Relaxed structures: Pnma SrCaGe(100) on Fm-3m MgO(100)

2 cells of SrCaGe(100) on 10 of MgO(100), with [010] along [01-2]; the film is strained by +2.6% and −5.0% in the plane and +1.0% along its normal. The learned potential PET-MAD placed the film on the substrate, for up to three pairs of terminations. DFT then relaxed up to 6 Å on each side of the interface, with the rest of the substrate held and the rest of the film rigid, and the same atoms of each slab alone.

The strained slab of Pnma SrCaGe(100) alone (24 Ca, 24 Ge and 24 Sr atoms), relaxed in r2SCAN+rVV10:
72
Lattice="2.9591 8.8772 0 -8.8772 2.9591 0 0 0 38.4" pbc="T T F"
Sr -4.601 6.328 7.421
Sr -3.122 10.766 7.421
Ca -0.991 5.124 7.992
Ca 0.489 9.563 7.992
Ge -3.604 3.529 8.712
Ge -2.125 7.968 8.712
Ge -7.283 7.223 9.241
Ge -5.804 11.661 9.241
Ca -6.491 4.492 9.849
Ca -5.011 8.931 9.849
Sr -0.99 2.659 10.781
Sr 0.489 7.097 10.781
Sr -3.399 5.926 11.225
Sr -1.92 10.365 11.225
Ca -6.877 7.088 12.253
Ca -5.398 11.527 12.253
Ge -5.959 4.315 12.948
Ge -4.48 8.753 12.948
Ge -0.778 5.053 13.2
Ge 0.702 9.491 13.2
Ca -3.145 3.372 13.913
Ca -1.666 7.811 13.913
Sr 0.333 2.228 14.931
Sr 1.812 6.667 14.931
Sr -4.636 6.33 15.301
Sr -3.156 10.768 15.301
Ca -1.157 5.185 16.316
Ca 0.323 9.623 16.316
Ge -3.523 3.5 17.026
Ge -2.043 7.938 17.026
Ge -7.221 7.2 17.288
Ge -5.741 11.639 17.288
Ca -6.334 4.446 17.998
Ca -4.854 8.885 17.998
Sr -0.935 2.632 19.013
Sr 0.545 7.07 19.013
Sr -3.366 5.925 19.383
Sr -1.886 10.364 19.383
Ca -6.844 7.073 20.402
Ca -5.364 11.511 20.402
Ge -5.959 4.315 21.117
Ge -4.48 8.753 21.117
Ge -0.778 5.053 21.369
Ge 0.702 9.491 21.369
Ca -3.145 3.372 22.082
Ca -1.666 7.811 22.082
Sr 0.333 2.228 23.101
Sr 1.812 6.667 23.101
Sr -4.636 6.33 23.47
Sr -3.156 10.768 23.47
Ca -1.157 5.185 24.485
Ca 0.323 9.623 24.485
Ge -3.523 3.5 25.196
Ge -2.043 7.938 25.196
Ge -7.221 7.2 25.458
Ge -5.741 11.639 25.458
Ca -6.317 4.431 26.113
Ca -4.838 8.87 26.113
Sr -0.905 2.631 27.173
Sr 0.575 7.069 27.173
Sr -3.329 5.902 27.583
Sr -1.849 10.341 27.583
Ca -6.693 7.023 28.526
Ca -5.213 11.462 28.526
Ge -5.89 4.289 29.149
Ge -4.411 8.727 29.149
Ge -0.7 5.024 29.704
Ge 0.78 9.463 29.704
Ca -3.295 3.421 30.369
Ca -1.816 7.86 30.369
Sr 0.305 2.227 30.976
Sr 1.784 6.665 30.976
